Relaxed point defects in MgS (P4)

Each is one defect in a periodic cell, named by the atoms that it adds and removes. Nearby atoms may have rearranged, and its site needn't be the most stable one. Unless it was free, the lattice is the bulk crystal's, which may come from another functional.

One interstitial Cu atom (CuMg39S39, net moment 1 μB), relaxed in r2SCAN with the lattice free:
79
Lattice="-0.0004 0.0001 10.3953 11.6337 0.0012 -0.0005 11.6344 11.6325 10.3949" pbc="T T T"
S 3.452 1.141 2.624
Mg 9.236 1.182 2.581
S 6.945 2.319 2.631
Mg 12.834 2.386 2.58
S 9.325 1.138 5.177
Mg 3.486 1.154 5.219
Mg 6.981 2.309 5.22
S 12.791 2.297 5.177
S 4.65 3.477 5.215
Mg 10.476 3.464 5.218
S 8.149 4.631 5.212
Mg 13.963 4.64 5.219
Mg 5.822 5.801 5.215
S 11.638 5.804 5.207
S 11.63 0.005 7.758
S 3.486 1.145 7.809
S 6.986 2.306 7.799
Mg 4.657 3.475 7.818
S 10.474 3.477 7.807
Mg 8.149 4.633 7.817
S 13.961 4.638 7.8
S 5.823 5.804 7.81
Mg 11.638 5.8 7.82
S 9.317 6.972 7.804
Mg 15.126 6.965 7.816
S 12.796 8.142 7.817
Mg 18.622 8.131 7.816
Mg 9.326 1.144 7.864
Mg 12.789 2.299 7.863
Cu 11.824 11.055 9.98
Mg 3.454 1.157 10.412
S 9.28 1.159 10.442
Mg 7.005 2.296 10.407
S 12.819 2.338 10.441
Mg 10.497 3.408 10.41
S 4.672 3.471 10.413
S 8.155 4.64 10.413
Mg 13.955 4.612 10.406
Mg 5.827 5.797 10.412
S 11.635 5.803 10.419
Mg 9.313 6.946 10.402
S 15.126 6.959 10.413
Mg 12.796 8.129 10.416
S 18.623 8.132 10.413
Mg 16.303 9.283 10.402
Mg 19.804 10.49 10.412
S 17.441 11.612 10.419
S 10.447 9.278 10.458
S 13.99 10.456 10.458
S 10.484 3.433 13.016
Mg 4.647 3.488 13.008
Mg 8.138 4.625 13.005
S 13.972 4.679 13.024
S 5.822 5.804 13.014
Mg 11.637 5.799 13.004
S 9.307 6.932 13.016
Mg 15.139 6.976 13.008
Mg 18.63 8.12 13.006
S 12.79 8.175 13.011
Mg 10.44 9.225 13.004
S 16.323 9.286 13.015
Mg 14.033 10.428 13.003
S 19.819 10.465 13.019
Mg 17.451 11.621 13.005
Mg 9.31 6.955 15.613
S 15.127 6.976 15.609
Mg 12.8 8.13 15.614
S 18.627 8.13 15.608
S 10.482 9.301 15.578
Mg 16.299 9.29 15.613
S 13.952 10.46 15.577
Mg 19.784 10.462 15.614
Mg 11.637 11.617 15.617
S 17.45 11.616 15.604
Mg 10.47 9.305 18.218
S 16.285 9.296 18.201
Mg 13.958 10.468 18.218
S 19.786 10.456 18.205
Mg 17.452 11.621 18.216
